Relaxed point defects in Mg2CdSeS2 (Cmc21)

Each is one defect in a periodic cell, named by the atoms that it adds and removes. Nearby atoms may have rearranged, and its site needn't be the most stable one. Unless it was free, the lattice is the bulk crystal's, which may come from another functional.

Sb in place of one S atom (Cd16Mg32S31SbSe16, atomic moments summing to 0.5 μB), relaxed in r2SCAN+rVV10:
96
Lattice="0 -14.2241 0 -12.3793 -7.112 0 0 -7.112 -13.2878" pbc="T T T"
Sb -10.266 -13.16 -11.021
S -10.202 -20.228 -10.868
S -2.183 -20.177 -10.867
S -8.238 -16.767 -10.88
S -4.023 -16.647 -10.872
S -2.122 -13.05 -10.884
S -3.966 -9.528 -10.864
S -8.321 -23.814 -10.849
Se -6.146 -20.108 -10.782
Se -12.29 -16.443 -10.769
Se -0.03 -16.428 -10.779
Se -6.107 -12.959 -10.784
Cd -6.143 -22.655 -10.139
Cd -12.34 -19.04 -10.139
Cd -6.163 -15.515 -10.098
Mg -10.218 -22.51 -9.995
Mg -8.287 -19.019 -9.985
Cd -0.062 -18.972 -10.046
Mg -4.04 -18.915 -9.979
Mg -2.17 -15.322 -10.006
Mg -3.982 -11.791 -9.981
Mg -2.099 -8.214 -9.987
Mg -10.05 -15.618 -9.796
Mg -8.121 -11.781 -9.8
S -2.16 -15.373 -7.562
S -10.217 -22.499 -7.545
Se -12.368 -19.073 -7.471
S -8.323 -18.949 -7.541
S -4.03 -18.928 -7.536
S -4.031 -11.812 -7.539
Se -6.171 -8.426 -7.476
S -2.147 -8.253 -7.544
Se -6.174 -15.52 -7.438
S -10.198 -15.431 -7.407
S -8.295 -11.833 -7.41
Se -0.028 -4.84 -7.377
Cd -6.164 -20.099 -6.807
Cd -0.012 -16.504 -6.795
Cd -0.025 -9.412 -6.766
Mg -10.22 -20.216 -6.686
Mg -4.023 -16.656 -6.661
Mg -10.243 -13.102 -6.67
Mg -2.146 -13.101 -6.703
Cd -6.131 -12.984 -6.696
Mg -8.32 -9.525 -6.661
Mg -4.022 -9.538 -6.665
Mg -8.285 -16.689 -6.616
Mg -2.162 -5.986 -6.639
S -2.181 -13.112 -4.268
S -10.229 -20.204 -4.238
S -4.021 -16.655 -4.217
S -8.313 -16.629 -4.195
S -10.225 -13.097 -4.22
S -8.304 -9.555 -4.238
S -4.023 -9.544 -4.225
S -2.155 -5.986 -4.201
Se -6.152 -5.86 -4.157
Se -6.174 -12.968 -4.061
Se 0.001 -9.364 -4.127
Se -0.025 -2.289 -4.147
Cd -0.04 -11.941 -3.575
Cd -12.376 -11.957 -3.466
Cd -6.17 -8.406 -3.454
Mg -10.224 -8.298 -3.461
Mg -8.301 -18.931 -3.438
Cd -6.155 -15.529 -3.405
Mg -10.216 -15.369 -3.337
Mg -2.149 -15.364 -3.341
Mg -8.343 -11.824 -3.347
Mg -4.018 -11.813 -3.339
Mg -2.156 -8.258 -3.331
Mg -4.029 -4.703 -3.34
S -8.289 -18.907 -1.017
S -10.208 -8.352 -1.043
S -10.212 -15.388 -0.892
S -2.136 -15.366 -0.899
Se -0.069 -11.932 -0.946
S -8.333 -11.828 -0.909
S -4.029 -11.816 -0.902
S -2.15 -8.258 -0.897
S -4.031 -4.699 -0.904
Se -6.177 -15.53 -0.76
Se -12.364 -11.955 -0.807
Se -6.182 -8.406 -0.805
Mg -10.249 -20.225 -0.449
Cd -6.18 -12.951 -0.152
Cd -12.354 -9.387 -0.155
Cd -6.193 -5.841 -0.158
Cd -12.373 -16.528 -0.141
Mg -8.341 -16.685 -0.019
Mg -10.213 -13.105 -0.031
Mg -2.146 -13.088 -0.013
Mg -8.339 -9.546 -0.038
Mg -4.027 -9.542 -0.025
Mg -2.144 -5.976 -0.041
Mg -4.007 -2.43 -0.016

As in place of one Se atom (AsCd8Mg16S16Se7, charge +1), relaxed in r2SCAN+rVV10:
48
Lattice="0 -7.112 6.6439 0 -7.112 -6.6439 12.3793 0 0" pbc="T T T"
S 2.119 -6.03 -4.335
S 4.035 -9.55 -4.199
S 8.337 -9.536 -4.167
S 10.209 -5.975 -4.216
Se 12.359 -9.367 -4.1
Se 6.113 -5.778 -3.926
Cd 0.004 -4.825 -3.578
Cd 6.18 -8.38 -3.48
Mg 2.144 -8.254 -3.366
Mg 3.834 -4.692 -3.355
Mg 10.219 -8.235 -3.323
Mg 8.362 -4.679 -3.336
As 0.498 -4.565 -0.999
S 2.884 -4.507 -1
S 4.151 -11.803 -0.883
S 2.188 -8.411 -0.922
S 10.229 -8.221 -0.876
S 8.715 -4.668 -0.889
S 10.174 -1.122 -0.906
S 2.096 -0.984 -0.876
Se 12.326 -11.96 -0.797
S 8.285 -11.873 -0.836
Se 6.227 -8.428 -0.805
Se 6.101 -1.436 -0.707
Cd 12.351 -9.446 -0.185
Mg 2.17 -12.958 -0.095
Cd 12.35 -2.154 -0.107
Cd 6.173 -13.065 0.023
Mg 10.203 -13.104 -0.002
Mg 8.374 -9.593 0.009
Mg 10.586 -6.002 0.021
Mg 3.803 -2.378 0.036
Mg 8.359 -2.421 0.041
Mg 4.096 -9.567 0.051
Cd 6.952 -6.14 0.072
Mg 1.999 -6.373 0.261
S 10.26 -5.956 2.417
S 4.037 -9.519 2.483
S 8.333 -9.513 2.452
Se -0.001 -9.342 2.452
Se 6.23 -5.851 2.533
S 2.163 -5.992 2.586
Cd 0.001 -4.785 3.22
Cd 6.193 -8.41 3.287
Mg 10.242 -8.244 3.298
Mg 4.077 -4.689 3.325
Mg 2.126 -8.293 3.376
Mg 8.374 -4.694 3.367

As in place of one Se atom (AsCd8Mg16S16Se7, charge +3), loosely relaxed in r2SCAN+rVV10:
48
Lattice="0 -7.112 6.6439 0 -7.112 -6.6439 12.3793 0 0" pbc="T T T"
Cd 0.106 -4.933 -4.311
S 8.339 -9.513 -4.178
S 10.26 -6.024 -4.204
S 4.074 -9.556 -4.116
S 2.292 -6.013 -4.106
Se 6.276 -5.813 -4.057
Se 0.045 -9.414 -3.931
Cd 6.195 -8.35 -3.414
Mg 10.207 -8.283 -3.306
Mg 4.15 -4.662 -3.287
Mg 8.422 -4.646 -3.332
Mg 2.242 -8.276 -3.224
As 11.142 -3.185 -1.766
S 10.07 -1.242 -1.055
S 8.421 -11.905 -0.914
S 8.311 -4.662 -0.885
S 4.153 -11.818 -0.848
Se 6.185 -8.37 -0.775
S 2.125 -8.308 -0.765
S 10.221 -8.299 -0.843
S 3.986 -4.662 -0.848
Se 6.158 -1.252 -0.822
S 2.27 -1.143 -0.744
Se 0.11 -12.041 -0.604
Cd 12.347 -9.452 -0.282
Cd 6.149 -5.82 -0.15
Mg 8.274 -9.638 -0.079
Mg 10.249 -13.146 0.002
Cd 6.266 -12.971 -0.043
Mg 4.096 -9.585 0.024
Mg 2.404 -13.127 0.098
Mg 9.774 -6.185 0.145
Mg 4.137 -2.43 0.117
Mg 8.165 -2.432 0.067
Cd 0.333 -2.383 0.163
Mg 2.624 -6.23 0.265
S 8.29 -9.543 2.341
S 10.314 -5.859 2.431
S 4.017 -9.537 2.45
Se 6.236 -5.857 2.493
S 2.19 -6.004 2.59
Se 12.36 -9.417 2.894
Mg 10.013 -8.125 3.127
Cd 6.167 -8.397 3.176
Cd 0.089 -4.849 3.319
Mg 8.325 -4.669 3.31
Mg 4.146 -4.705 3.384
Mg 2.282 -8.265 3.499

As in place of one Se atom (AsCd8Mg16S16Se7, charge +2, atomic moments summing to 0.5 μB), relaxed in r2SCAN+rVV10:
48
Lattice="0 -7.112 6.6439 0 -7.112 -6.6439 12.3793 0 0" pbc="T T T"
S 2.158 -6.077 -4.29
S 4.043 -9.568 -4.201
S 8.342 -9.56 -4.16
S 10.178 -6.019 -4.191
Se 12.368 -9.401 -4.1
Se 6.126 -5.803 -3.958
Cd -0.001 -4.948 -3.748
Cd 6.189 -8.399 -3.492
Mg 3.897 -4.682 -3.418
Mg 8.337 -4.671 -3.35
Mg 2.156 -8.317 -3.342
Mg 10.221 -8.289 -3.311
As 0.613 -4.377 -1.067
S 2.917 -4.391 -1.045
S 4.152 -11.791 -0.888
S 2.161 -8.43 -0.897
S 10.262 -8.264 -0.86
S 8.64 -4.648 -0.904
S 10.175 -1.115 -0.887
S 8.288 -11.859 -0.849
Se 6.216 -8.409 -0.823
Se 12.327 -11.964 -0.74
Se 6.137 -1.405 -0.727
Mg 2.197 -12.923 -0.06
Cd 12.354 -9.461 -0.074
Cd 0.012 -1.984 -0.075
Cd 6.184 -13.052 -0.005
Mg 10.17 -13.099 0.007
Mg 4.112 -9.566 0.039
Mg 8.352 -9.588 -0.004
Mg 10.369 -6.052 0.024
Mg 3.864 -2.273 0.049
Cd 6.854 -6.099 0.054
Mg 8.357 -2.409 0.06
Mg 2.214 -6.353 0.177
S 8.339 -9.515 2.435
S 10.283 -5.979 2.42
S 4.044 -9.507 2.467
S 2.132 -5.98 2.503
Se 6.211 -5.851 2.534
Se 0.011 -9.439 2.605
Cd 6.207 -8.407 3.27
Mg 10.219 -8.261 3.325
Cd 12.375 -4.805 3.271
Mg 4.057 -4.705 3.325
Mg 2.162 -8.261 3.36
Mg 8.369 -4.716 3.358
S 2.148 -8.027 5.748

As in place of one Se atom (AsCd16Mg32S32Se15, charge -1), relaxed in r2SCAN+rVV10:
96
Lattice="0 -14.2241 0 -12.3793 -7.112 0 0 -7.112 -13.2878" pbc="T T T"
Mg -8.35 -23.763 -13.268
Mg -2.15 -20.206 -13.273
Mg -4.03 -16.65 -13.268
Mg -8.346 -16.643 -13.272
Mg -10.23 -13.094 -13.273
Mg -4.033 -9.531 -13.272
S -10.231 -20.203 -10.853
S -2.153 -20.202 -10.856
S -10.227 -13.091 -10.856
S -2.149 -13.09 -10.853
S -8.342 -23.759 -10.826
S -8.342 -16.646 -10.83
S -4.039 -16.647 -10.827
S -4.038 -9.535 -10.831
Se -0.001 -9.389 -10.752
Se -6.192 -20.056 -10.728
Se -0.001 -16.522 -10.741
Se -6.189 -12.943 -10.728
Cd -6.19 -22.621 -10.061
Cd -6.191 -15.509 -10.061
Cd -0.001 -11.952 -10.074
Mg -10.245 -22.484 -9.957
Mg -8.354 -18.926 -9.963
Mg -4.015 -18.934 -9.955
Mg -2.136 -15.371 -9.958
Mg -10.229 -15.348 -9.961
Mg -8.366 -11.822 -9.954
Mg -4.027 -11.814 -9.963
Mg -2.152 -8.235 -9.961
Cd -0.001 -19.09 -9.855
S -10.231 -22.458 -7.523
S -8.353 -18.933 -7.519
S -4.082 -18.937 -7.515
S -10.198 -15.396 -7.52
S -2.15 -15.345 -7.523
S -8.298 -11.825 -7.514
S -4.027 -11.82 -7.519
S -2.183 -8.283 -7.521
Se -6.177 -15.531 -7.404
Se -0.001 -11.935 -7.417
Se -6.205 -8.419 -7.404
As 0 -4.912 -7.312
Cd -6.21 -20.076 -6.754
Cd -0.002 -16.645 -6.819
Cd -6.169 -12.964 -6.753
Cd -0.001 -9.354 -6.768
Mg -4 -16.657 -6.653
Mg -8.381 -9.545 -6.652
Mg -10.238 -20.209 -6.645
Mg -8.335 -16.663 -6.64
Mg -10.217 -13.092 -6.639
Mg -2.142 -13.096 -6.645
Mg -4.046 -9.55 -6.64
Mg -2.162 -5.979 -6.64
S -10.221 -20.2 -4.197
S -8.338 -16.654 -4.192
S -4.038 -16.647 -4.197
S -10.187 -13.108 -4.166
S -2.159 -13.087 -4.197
S -8.342 -9.534 -4.197
S -4.042 -9.542 -4.192
S -2.193 -5.994 -4.167
Se -6.181 -12.945 -4.088
Se -0.001 -9.385 -4.103
Se -6.2 -5.833 -4.088
Se -0.001 -2.233 -4.093
Cd 0 -4.823 -3.573
Cd -6.188 -15.51 -3.429
Cd 0 -11.956 -3.438
Cd -6.192 -8.398 -3.429
Mg -8.348 -18.925 -3.31
Mg -10.223 -15.372 -3.312
Mg -2.15 -15.368 -3.318
Mg -8.337 -11.807 -3.306
Mg -4.031 -11.812 -3.31
Mg -10.23 -8.256 -3.318
Mg -2.157 -8.259 -3.313
Mg -4.043 -4.695 -3.306
S -8.342 -18.925 -0.868
S -10.223 -15.374 -0.871
S -2.159 -15.368 -0.871
S -8.336 -11.809 -0.858
S -4.037 -11.812 -0.868
S -10.221 -8.256 -0.871
S -2.156 -8.262 -0.871
S -4.043 -4.697 -0.859
Se -6.193 -15.517 -0.765
Se 0 -11.963 -0.79
Se -6.187 -8.405 -0.766
Se 0 -4.854 -0.85
Cd -6.186 -12.952 -0.094
Cd 0 -9.4 -0.09
Cd -6.192 -5.84 -0.094
Cd 0 -2.305 -0.133
Mg -10.244 -13.087 -0.013
Mg -2.136 -5.975 -0.013

As in place of one Se atom (AsCd16Mg32S32Se15, atomic moments summing to 0.5 μB), relaxed in r2SCAN+rVV10:
96
Lattice="0 -14.2241 0 -12.3793 -7.112 0 0 -7.112 -13.2878" pbc="T T T"
Mg -4.023 -16.656 -13.28
Mg -4.02 -9.521 -13.282
Mg -2.12 -20.19 -13.245
S -8.323 -23.749 -10.858
S -10.199 -20.199 -10.858
S -8.305 -16.667 -10.869
S -10.13 -13.127 -10.882
S -2.12 -13.088 -10.859
S -2.056 -20.166 -10.783
Se -6.146 -20.054 -10.752
S -4.013 -16.653 -10.838
Se -12.368 -16.501 -10.76
Se -6.141 -12.95 -10.753
S -4.008 -9.516 -10.84
Se -12.349 -23.617 -10.738
Cd -12.207 -26.178 -10.054
Cd -6.17 -22.616 -10.083
Cd -12.353 -19.064 -10.088
Cd -6.167 -15.514 -10.087
Mg -10.199 -22.467 -9.961
Mg -8.311 -18.934 -9.974
Mg -10.193 -15.403 -10.002
Mg -2.138 -15.36 -9.967
Mg -8.284 -11.804 -9.992
Mg -3.996 -11.801 -9.976
Mg -2.126 -8.238 -9.951
Mg -3.989 -18.923 -9.947
S -10.214 -15.428 -7.561
S -10.225 -22.459 -7.524
S -8.335 -18.932 -7.532
S -4.042 -18.935 -7.506
S -2.18 -15.322 -7.531
S -8.325 -11.81 -7.549
S -4.038 -11.811 -7.532
S -2.171 -8.28 -7.511
Se -12.374 -19.068 -7.432
Se -6.182 -15.522 -7.43
Se -6.194 -8.41 -7.425
As -0.094 -4.817 -7.385
Cd -6.196 -20.072 -6.758
Cd -0.03 -16.519 -6.818
Mg -10.191 -13.15 -6.764
Cd -6.177 -12.961 -6.768
Cd -0.009 -9.396 -6.764
Mg -8.36 -9.532 -6.657
Mg -10.221 -20.198 -6.647
Mg -8.324 -16.665 -6.65
Mg -4.019 -16.649 -6.644
Mg -2.154 -13.07 -6.643
Mg -4.048 -9.552 -6.639
Mg -2.213 -6.031 -6.558
S -10.26 -13.07 -4.299
S -10.222 -20.193 -4.202
S -8.345 -16.63 -4.208
S -4.032 -16.638 -4.196
S -2.154 -13.077 -4.199
S -8.342 -9.529 -4.213
S -4.039 -9.54 -4.193
Se -6.196 -12.938 -4.11
Se -0.004 -9.385 -4.107
S -2.182 -5.993 -4.128
Se -6.196 -5.83 -4.1
Se -0.004 -2.248 -4.119
Cd -0.019 -4.81 -3.467
Cd -12.376 -19.063 -3.441
Cd -6.188 -15.502 -3.442
Mg -10.235 -15.338 -3.36
Mg -8.368 -11.813 -3.366
Cd -6.191 -8.397 -3.441
Mg -8.345 -18.908 -3.33
Mg -2.151 -15.351 -3.317
Mg -4.037 -11.813 -3.311
Mg -10.224 -8.251 -3.338
Mg -2.158 -8.275 -3.294
Mg -4.055 -4.683 -3.302
S -8.321 -18.911 -0.888
S -10.214 -15.354 -0.909
S -2.141 -15.346 -0.866
S -8.334 -11.822 -0.915
S -4.011 -11.821 -0.863
S -10.21 -8.265 -0.893
S -2.135 -8.268 -0.854
S -4.028 -4.687 -0.863
Se -12.355 -19.067 -0.779
Se -6.175 -15.507 -0.785
Se -12.362 -11.955 -0.804
Se -6.172 -8.403 -0.784
Cd -12.349 -16.505 -0.115
Cd -6.182 -12.944 -0.123
Cd -12.37 -9.394 -0.132
Cd -6.178 -5.838 -0.12
Mg -8.334 -16.633 -0.016
Mg -10.213 -13.085 -0.012
Mg -8.327 -9.548 -0.024
Mg -10.195 -5.985 -0.036
Mg -2.138 -5.975 -0.015
